Relaxed surfaces of GdBiSe3 (Pnma)

Miller indices refer to the conventional cell with roughly a = 11.6 Å, b = 4.0 Å, c = 11.4 Å. A slab's termination, or an adsorbate's site, needn't be the most stable one. Unless it was free, the lattice is the bulk crystal's, which may come from another functional.

A (100) slab (4 Bi, 4 Gd and 12 Se atoms), relaxed in r2SCAN+rVV10:
20
Lattice="4.0088 0 0 0 11.3784 0 0 0 26.418" pbc="T T F"
Se 3.007 7.527 7.451
Se 1.002 10.941 8.352
Gd 1.002 5.994 8.647
Se 3.007 4.105 9.517
Bi 3.007 9.482 9.5
Bi 1.002 2.078 10.498
Se 1.002 7.26 11.043
Se 3.007 0.405 11.714
Gd 3.007 5.623 12.386
Se 1.002 3.538 12.763
Se 3.007 9.222 13.652
Gd 1.002 11.306 14.029
Se 1.002 6.093 14.701
Se 3.007 1.563 15.373
Bi 3.007 7.764 15.918
Bi 1.002 3.784 16.916
Se 1.002 9.788 16.901
Gd 3.007 0.3 17.77
Se 3.007 5.244 18.064
Se 1.002 1.833 18.967

A (101) slab (8 Bi, 8 Gd and 24 Se atoms), relaxed in r2SCAN+rVV10:
40
Lattice="4.0088 0 0 0 16.2863 0 0 0 32.906" pbc="T T F"
Se 1.002 11.472 8.928
Se 3.007 15.815 9
Se 3.007 3.035 9.625
Bi 3.007 13.132 10.047
Bi 1.002 4.975 10.184
Gd 1.002 0.765 10.568
Se 3.007 7.298 10.82
Gd 1.002 9.387 11.03
Se 1.002 14.496 11.928
Se 3.007 11.061 12.175
Se 1.002 4.588 12.814
Se 3.007 0.989 12.956
Se 1.002 8.413 13.838
Gd 3.007 14.478 14.001
Gd 3.007 6.297 14.124
Bi 1.002 1.966 14.832
Bi 3.007 10.336 14.87
Se 1.002 12.427 15.051
Se 1.002 15.645 15.8
Se 1.002 5.003 15.887
Se 3.007 2.172 17.019
Se 3.007 7.815 17.106
Se 3.007 11.034 17.855
Bi 1.002 13.125 18.036
Bi 3.007 5.209 18.074
Gd 1.002 0.878 18.782
Gd 1.002 8.983 18.905
Se 3.007 15.048 19.068
Se 1.002 6.186 19.95
Se 3.007 2.587 20.092
Se 1.002 12.4 20.731
Se 3.007 8.965 20.978
Gd 3.007 14.074 21.876
Se 1.002 16.162 22.086
Gd 3.007 6.409 22.337
Bi 3.007 2.2 22.722
Bi 1.002 10.329 22.859
Se 1.002 4.139 23.281
Se 1.002 7.645 23.906
Se 3.007 11.989 23.978

A (101) slab (12 Bi, 12 Gd and 36 Se atoms), relaxed in r2SCAN+rVV10 with the first 24 atoms held:
60
Lattice="4.0088 0 0 0 16.2863 0 0 0 41.0468" pbc="T T F"
Se 1.002 15.513 15.717
Se 1.002 5.028 15.831
Se 3.007 2.147 17.075
Se 3.007 7.948 17.189
Bi 3.007 5.311 17.921
Se 3.007 11.074 17.878
Bi 1.002 13.157 18.211
Gd 1.002 0.995 18.989
Gd 1.002 9.133 18.985
Se 3.007 15.099 19.204
Se 1.002 6.257 19.886
Se 3.007 2.761 20.217
Se 1.002 12.362 20.83
Se 3.007 8.867 21.161
Se 1.002 0.025 21.843
Gd 3.007 5.99 22.062
Gd 3.007 14.129 22.058
Bi 3.007 1.967 22.836
Bi 1.002 9.813 23.126
Se 1.002 4.05 23.168
Se 1.002 7.176 23.858
Se 1.002 12.977 23.972
Se 3.007 10.096 25.216
Se 3.007 15.898 25.33
Se 1.002 11.351 8.907
Se 3.007 15.741 8.992
Se 3.007 2.941 9.556
Bi 3.007 13.037 10.005
Bi 1.002 4.859 10.119
Gd 1.002 0.666 10.586
Se 3.007 7.197 10.845
Gd 1.002 9.308 11.031
Se 1.002 14.375 11.872
Se 3.007 10.99 12.158
Se 1.002 4.454 12.738
Se 3.007 0.893 12.95
Se 1.002 8.347 13.83
Gd 3.007 6.233 13.903
Gd 3.007 14.349 13.943
Bi 1.002 1.812 14.897
Bi 3.007 10.304 14.862
Se 1.002 12.344 15.078
Se 3.007 2.78 25.969
Bi 1.002 4.82 26.184
Bi 3.007 13.312 26.15
Gd 1.002 0.775 27.103
Gd 1.002 8.891 27.143
Se 3.007 6.777 27.217
Se 1.002 14.231 28.096
Se 3.007 10.67 28.309
Se 1.002 4.134 28.888
Se 3.007 0.749 29.175
Gd 3.007 5.816 30.016
Se 1.002 7.927 30.202
Gd 3.007 14.458 30.461
Bi 3.007 10.265 30.928
Bi 1.002 2.087 31.042
Se 1.002 12.183 31.491
Se 3.007 3.773 32.14
Se 1.002 15.67 32.054
